Relaxed structures from a DFT study of a regular Hf-O bond near the interface of orthorhombic Hf0.5Zr0.5O2(100) on amorphous SiO2

They can include metastable forms and reference structures, such as a clean host or a free molecule. Learned potentials proposed many of the starting structures, and made any amorphous part.

A reaction's end (H2Hf25O174Si37Zr25), relaxed in HSE06:
263
Lattice="11.3069 0 0 0.0483 11.343 0 0 0 25.8547" pbc="T T T"
O 9.694 7.981 0.019
O 11.207 10.251 0.054
O 6.748 1.064 0.18
O 2.887 5.999 0.16
O 4.96 7.647 0.238
O 9.317 1.887 0.284
O 0.353 6.782 0.319
O 7.273 8.847 0.257
O 4.906 4.137 0.408
O 2.456 10.922 0.377
Zr 2.414 1.832 0.959
Zr 9.119 4.124 0.956
Hf 1.1 4.974 0.958
Hf 3.563 9.294 1.061
Zr 11.297 8.591 1.207
Zr 4.651 5.84 1.303
Zr 6.837 10.689 1.286
Hf 10.463 0.602 1.44
Hf 5.916 2.784 1.367
Hf 8.23 7.397 1.404
O 4.243 1.619 1.786
O 10.913 3.713 1.846
O 8.793 10.749 1.753
O 6.593 6.207 1.874
O 1.863 8.461 1.889
O 7.689 3.329 2.434
O 2.017 3.407 2.444
O 5.319 10.092 2.407
O 0.931 1.093 2.459
O 8.889 5.613 2.589
O 9.906 7.932 2.564
O 6.475 1.026 2.75
O 3.202 5.588 2.656
O 4.156 7.92 2.662
O 11.03 10.232 2.693
O 0.707 6.156 2.934
O 5.294 4.053 3.001
O 7.488 8.7 2.957
O 3.016 10.751 3.029
O 9.794 1.633 3.104
Zr 4.592 0.513 3.616
Zr 0.257 2.852 3.618
Zr 2.423 7.33 3.618
Zr 7.061 5.121 3.655
Zr 9.268 9.698 3.726
Hf 7.952 1.817 4.023
Hf 3.431 4.083 4.019
Hf 10.308 6.304 4.019
Hf 5.652 8.597 3.963
Hf 1.258 10.885 3.984
O 3.518 1.998 4.466
O 10.352 4.251 4.523
O 5.84 6.543 4.474
O 1.262 8.802 4.505
O 8.112 11.111 4.531
O 0.517 1.288 5.026
O 5.073 10.351 5.026
O 7.305 3.566 5.058
O 2.761 5.822 5.117
O 9.579 8.1 5.054
O 1.688 3.555 5.231
O 8.481 5.831 5.221
O 6.205 1.3 5.344
O 3.958 8.085 5.264
O 10.724 10.382 5.272
O 4.696 4.274 5.708
O 0.197 6.543 5.711
O 6.978 8.833 5.661
O 2.486 11.101 5.709
O 9.183 2.037 5.75
Zr 2.313 1.806 6.283
Zr 9.113 4.089 6.298
Zr 4.579 6.351 6.281
Zr 0.081 8.636 6.269
Zr 6.861 10.894 6.287
Hf 10.369 0.64 6.609
Hf 8.125 7.436 6.589
Hf 3.655 9.688 6.61
Hf 5.861 2.888 6.663
Hf 1.368 5.143 6.655
O 6.429 6.255 7.11
O 1.926 8.583 7.132
O 4.136 1.765 7.189
O 10.948 4 7.17
O 8.68 10.857 7.179
O 0.829 1.146 7.589
O 9.896 7.97 7.637
O 5.409 10.251 7.648
O 7.629 3.45 7.715
O 3.148 5.676 7.686
O 8.776 5.705 7.839
O 11.036 10.231 7.824
O 1.989 3.409 7.935
O 4.274 7.997 7.864
O 6.522 1.177 7.984
O 0.761 6.29 8.332
O 7.524 8.592 8.314
O 9.777 1.778 8.415
O 5.248 3.982 8.413
O 3.073 10.842 8.364
Zr 0.181 2.898 8.945
Zr 6.944 5.235 8.908
Zr 2.504 7.447 8.876
Zr 9.227 9.752 8.881
Zr 4.745 0.654 8.958
Hf 1.226 10.836 9.142
Hf 10.214 6.435 9.176
Hf 7.937 1.943 9.349
Hf 3.429 4.053 9.345
Hf 5.708 8.723 9.282
O 5.713 6.631 9.68
O 1.219 8.786 9.651
O 10.324 4.374 9.823
O 3.545 1.986 9.992
O 8.313 11.298 9.973
O 0.647 1.232 10.095
O 2.737 5.843 10.247
O 9.607 8.174 10.225
O 5.174 10.486 10.239
O 7.311 3.725 10.404
O 8.42 5.991 10.395
O 10.723 10.396 10.359
O 3.897 8.219 10.536
O 6.204 1.473 10.63
O 1.613 3.559 10.622
O 7.03 8.983 10.932
O 4.671 4.328 11.04
O 11.322 6.575 11.004
O 9.168 2.234 11.136
O 2.278 10.866 11.111
Zr 4.463 6.425 11.437
Zr 0.129 8.684 11.44
Zr 2.179 1.568 11.507
Zr 9.048 4.299 11.488
Hf 9.982 0.43 11.66
Zr 6.741 10.987 11.679
Hf 1.234 5.283 11.843
Hf 8.234 7.581 11.827
Hf 5.909 3.069 12.104
O 6.388 6.411 12.149
O 1.819 8.264 12.281
Hf 3.355 9.52 12.305
O 10.866 4.01 12.512
O 0.272 1.503 12.592
O 8.453 11.151 12.592
O 3.006 5.839 12.82
O 9.89 8.209 12.875
O 10.96 10.354 12.938
O 3.462 1.018 12.965
O 8.782 5.83 12.982
O 6.077 1.293 13.131
O 5.163 10.421 13.076
O 7.456 3.838 13.219
O 4.618 7.77 13.157
O 1.891 3.295 13.267
Si 0.28 2.886 13.405
O 7.291 8.319 13.518
O 4.53 3.442 13.564
Si 6.107 7.275 13.566
Si 4.784 0.533 13.776
O 0.802 5.87 13.762
Si 10.331 9.302 14.015
Si 7.813 5.185 14.134
O 2.708 9.881 14.167
Si 2.276 6.144 14.309
Si 3.164 3.53 14.376
O 6.489 6.051 14.6
O 0.305 8.747 14.811
O 11.035 2.682 14.859
O 9.205 9.612 15.133
O 2.895 4.911 15.16
O 2.528 7.462 15.183
Si 1.874 8.95 15.169
O 4.754 0.686 15.402
O 2.865 2.377 15.475
O 8.687 5.011 15.478
H 5.554 8.72 15.908
O 0.358 0.304 15.987
H 5.044 8.191 16.044
Si 11.057 1.777 16.195
Si 4.1 1.843 16.364
O 5.06 3.156 16.536
O 9.519 7.366 16.457
O 9.505 1.588 16.598
Si 9.224 8.955 16.63
Si 9.4 5.78 16.724
O 1.792 9.564 16.686
O 10.792 5.02 17.053
Si 0.557 10.502 17.147
O 0.536 2.646 17.305
O 7.49 3.068 17.335
O 7.806 9.163 17.439
O 10.465 9.688 17.389
Si 6.032 3.581 17.755
O 3.67 1.405 17.87
Si 8.698 2.169 17.865
Si 11.077 3.82 18.116
O 6.085 5.157 18.15
O 8.617 5.575 18.105
O 0.868 11.328 18.508
O 8.097 0.935 18.699
O 9.733 3.1 18.703
Si 7.087 8.919 18.901
O 5.547 2.749 19.049
Si 7.325 5.811 19.004
O 5.474 9.065 19.192
Si 4.241 1.849 19.34
O 0.655 4.333 19.336
O 7.31 7.382 19.294
O 1.285 6.892 19.69
O 7.8 9.955 19.916
Si 8.461 0.055 19.997
Si 0.327 10.937 19.98
O 4.692 0.534 20.135
O 0.574 9.362 20.061
O 10.081 11.227 20.109
O 3.288 2.658 20.386
O 7.453 5.062 20.421
Si 1.162 5.43 20.374
O 3.096 8.708 20.414
Si 1.559 8.224 20.571
Si 4.699 8.793 20.613
O 2.63 5.086 20.917
O 1 0.415 21.149
O 5.074 4.347 21.234
O 8.001 0.874 21.284
Si 3.559 3.895 21.433
O 5.209 7.45 21.362
Si 4.684 0.167 21.715
Si 6.581 4.611 21.7
O 0.191 5.522 21.67
O 5.06 9.941 21.7
O 1.069 7.94 22.093
O 7.23 3.252 22.258
O 3.265 0.426 22.382
Si 7.244 1.658 22.436
O 5.751 1.057 22.536
Si 1.692 0.638 22.575
O 6.51 5.766 22.835
Si 0.462 6.623 22.835
Si 5.48 7.018 22.901
O 3.342 3.655 23.026
O 1.378 2.111 23.167
O 4.107 6.675 23.662
O 10.414 6.767 23.694
O 1.238 10.904 23.687
O 8.082 1.4 23.798
O 6.185 8.213 23.759
O 1.63 6.222 23.858
Si 2.489 2.838 24.14
Si 2.844 6.94 24.671
O 3.297 1.733 24.976
O 2.686 8.467 25.17
Si 7.934 1.904 25.298
Si 10.202 6.442 25.284
Si 5.892 8.674 25.262
Si 1.147 11.089 25.273
O 1.862 3.573 25.498
O 10.689 4.8 25.541
O 5.222 10.098 25.645
O 7.448 3.404 25.658
O 0.593 1.21 25.793
O 8.653 5.896 25.832

A reaction's end (H2Hf25O174Si37Zr25), relaxed in HSE06:
263
Lattice="11.3069 0 0 0.0483 11.343 0 0 0 25.8547" pbc="T T T"
O 9.691 7.988 0.025
O 11.195 10.255 0.059
O 6.734 1.077 0.176
O 2.889 6.002 0.158
O 4.968 7.645 0.237
O 9.305 1.894 0.274
O 0.352 6.789 0.319
O 7.274 8.856 0.258
O 4.904 4.15 0.404
O 2.446 10.919 0.376
Hf 1.097 4.978 0.947
Zr 2.402 1.837 0.963
Zr 9.109 4.133 0.952
Hf 3.563 9.292 1.041
Zr 11.289 8.596 1.215
Zr 4.645 5.846 1.312
Zr 6.824 10.699 1.278
Hf 10.449 0.612 1.437
Hf 5.907 2.795 1.362
Hf 8.223 7.407 1.409
O 4.232 1.639 1.79
O 10.903 3.725 1.84
O 8.778 10.763 1.753
O 6.585 6.222 1.881
O 1.861 8.472 1.878
O 7.675 3.346 2.429
O 2.005 3.422 2.44
O 5.304 10.108 2.398
O 0.915 1.108 2.457
O 8.878 5.626 2.595
O 9.892 7.947 2.57
O 6.463 1.039 2.745
O 3.184 5.605 2.659
O 4.151 7.93 2.656
O 11.017 10.245 2.689
O 0.692 6.178 2.937
O 5.279 4.079 2.996
O 7.475 8.712 2.96
O 3.003 10.776 3.034
O 9.778 1.648 3.098
Zr 4.577 0.532 3.614
Zr 0.241 2.87 3.616
Zr 2.412 7.35 3.615
Zr 7.048 5.14 3.657
Zr 9.254 9.716 3.725
Hf 7.935 1.834 4.018
Hf 3.416 4.104 4.023
Hf 10.296 6.319 4.023
Hf 5.64 8.614 3.96
Hf 1.244 10.904 3.981
O 3.506 2.022 4.467
O 10.331 4.267 4.518
O 5.833 6.563 4.487
O 1.243 8.818 4.5
O 8.095 11.127 4.53
O 0.501 1.307 5.02
O 5.062 10.368 5.023
O 7.287 3.585 5.056
O 2.747 5.845 5.125
O 9.559 8.118 5.06
O 1.672 3.578 5.229
O 8.463 5.848 5.237
O 6.187 1.323 5.342
O 3.937 8.107 5.251
O 10.706 10.4 5.261
O 9.162 2.058 5.742
O 4.68 4.298 5.711
O 0.18 6.561 5.716
O 6.956 8.849 5.673
O 2.474 11.124 5.704
Zr 2.298 1.83 6.278
Zr 9.094 4.105 6.301
Zr 4.559 6.38 6.284
Zr 0.06 8.654 6.264
Zr 6.842 10.916 6.285
Hf 10.347 0.659 6.597
Hf 8.099 7.452 6.602
Hf 3.645 9.71 6.601
Hf 5.844 2.914 6.662
Hf 1.354 5.166 6.666
O 6.402 6.28 7.146
O 1.917 8.608 7.121
O 4.12 1.791 7.189
O 10.935 4.013 7.153
O 8.655 10.879 7.176
O 0.809 1.168 7.575
O 9.87 7.99 7.642
O 7.611 3.47 7.716
O 3.13 5.707 7.704
O 5.388 10.28 7.653
O 4.283 8.005 7.842
O 11.007 10.248 7.798
O 1.982 3.435 7.942
O 8.751 5.727 7.864
O 6.498 1.198 7.976
O 0.728 6.304 8.337
O 7.496 8.618 8.339
O 3.055 10.869 8.347
O 9.759 1.792 8.395
O 5.233 4.016 8.421
Zr 4.724 0.681 8.947
Zr 0.167 2.928 8.927
Zr 6.927 5.255 8.928
Zr 2.481 7.486 8.864
Zr 9.208 9.761 8.876
Hf 1.196 10.866 9.108
Hf 10.185 6.472 9.195
Hf 7.922 1.946 9.333
Hf 5.675 8.754 9.296
Hf 3.425 4.094 9.381
O 1.145 8.8 9.61
O 10.306 4.403 9.793
O 5.754 6.681 9.793
O 3.54 2.017 10.001
O 8.254 11.286 9.966
O 0.631 1.278 10.072
O 9.549 8.191 10.245
O 2.724 5.886 10.28
O 10.688 10.432 10.336
O 5.147 10.521 10.252
O 7.308 3.728 10.399
O 8.364 6.004 10.44
O 3.822 8.285 10.416
O 6.191 1.506 10.627
O 1.607 3.597 10.624
O 11.309 6.583 11.017
O 6.942 8.957 11.045
O 2.197 10.911 11.015
O 9.182 2.23 11.083
O 4.679 4.362 11.062
Zr 9.067 4.288 11.45
Zr 4.426 6.555 11.45
Zr 0.079 8.71 11.413
Zr 2.152 1.588 11.473
Hf 9.959 0.441 11.659
Zr 6.715 11.002 11.683
Hf 1.254 5.326 11.856
Hf 8.143 7.563 11.933
Hf 5.925 3.082 12.096
O 1.781 8.357 12.246
Hf 3.286 9.648 12.27
O 10.886 4.012 12.489
O 6.136 6.455 12.537
O 0.259 1.505 12.579
O 8.429 11.17 12.595
H 4.335 8.06 12.691
O 3.396 0.793 12.928
O 3.041 5.959 12.885
O 9.861 8.217 12.866
O 10.936 10.361 12.92
O 8.802 5.768 12.954
O 6.002 1.264 13.096
O 5.196 10.336 13.119
O 1.915 3.267 13.241
O 7.601 3.696 13.21
Si 0.292 2.89 13.388
O 4.511 3.359 13.545
O 7.422 8.143 13.735
Si 4.756 0.456 13.774
O 0.816 5.82 13.783
Si 10.314 9.311 14.002
Si 6.299 7.074 14.087
Si 8.075 4.968 14.179
O 2.795 9.757 14.23
Si 3.164 3.486 14.377
Si 2.275 6.118 14.368
H 4.703 8.424 14.816
O 0.294 8.772 14.791
O 11.088 2.689 14.854
O 6.831 5.737 14.854
O 5.091 7.568 15.01
O 9.207 9.633 15.129
O 2.906 4.859 15.167
Si 1.848 8.916 15.214
O 2.411 7.402 15.3
O 4.728 0.632 15.396
O 9.111 4.837 15.413
O 2.851 2.321 15.458
O 0.354 0.307 15.987
Si 11.08 1.792 16.193
Si 4.081 1.793 16.36
O 9.546 7.341 16.406
O 5.054 3.094 16.521
O 9.526 1.618 16.583
Si 9.216 8.928 16.603
Si 9.524 5.752 16.708
O 1.756 9.567 16.712
O 10.919 5.116 17.228
Si 0.518 10.507 17.154
O 0.557 2.661 17.306
O 7.488 3.029 17.333
O 7.789 9.113 17.394
O 10.436 9.676 17.386
Si 6.021 3.532 17.741
O 3.639 1.374 17.868
Si 8.725 2.169 17.865
O 8.565 5.526 17.968
O 6.054 5.103 18.143
Si 11.131 3.812 18.176
O 0.747 0.012 18.509
O 8.178 0.914 18.702
O 9.749 3.116 18.7
Si 7.325 5.769 18.938
Si 7.085 8.875 18.862
O 5.545 2.687 19.032
O 7.325 7.337 19.245
O 5.478 9.021 19.176
Si 4.225 1.816 19.336
O 0.711 4.228 19.433
O 1.296 6.837 19.699
O 7.8 9.918 19.867
Si 8.475 0.007 19.998
O 0.632 9.337 19.997
Si 0.329 10.904 19.989
O 4.651 0.491 20.126
O 10.081 11.134 20.198
O 3.298 2.646 20.391
O 7.482 5.032 20.366
Si 1.191 5.388 20.415
O 3.118 8.655 20.421
Si 1.576 8.186 20.553
Si 4.72 8.759 20.607
O 2.663 5.082 20.966
O 1.021 0.383 21.146
O 5.106 4.319 21.214
O 7.978 0.816 21.278
Si 3.593 3.875 21.441
O 5.243 7.425 21.36
Si 4.681 0.137 21.709
Si 6.618 4.592 21.658
O 0.204 5.502 21.698
O 5.083 9.916 21.687
O 1.053 7.941 22.072
O 7.266 3.229 22.212
O 3.272 0.375 22.403
Si 7.24 1.638 22.415
O 5.737 1.059 22.51
Si 1.701 0.616 22.576
O 6.548 5.74 22.804
Si 0.465 6.629 22.838
Si 5.512 6.987 22.897
O 3.387 3.627 23.035
O 1.403 2.099 23.156
O 4.138 6.646 23.663
O 10.418 6.781 23.698
O 1.221 10.899 23.692
O 8.063 1.393 23.792
O 6.21 8.183 23.763
O 1.644 6.237 23.851
Si 2.506 2.827 24.138
Si 2.868 6.935 24.662
O 3.299 1.725 24.99
O 2.714 8.465 25.15
Si 7.922 1.911 25.288
Si 10.2 6.452 25.285
Si 5.9 8.667 25.255
Si 1.135 11.091 25.276
O 1.863 3.574 25.488
O 10.684 4.809 25.536
O 7.442 3.413 25.649
O 5.225 10.094 25.627
O 0.584 1.214 25.791
O 8.648 5.906 25.834
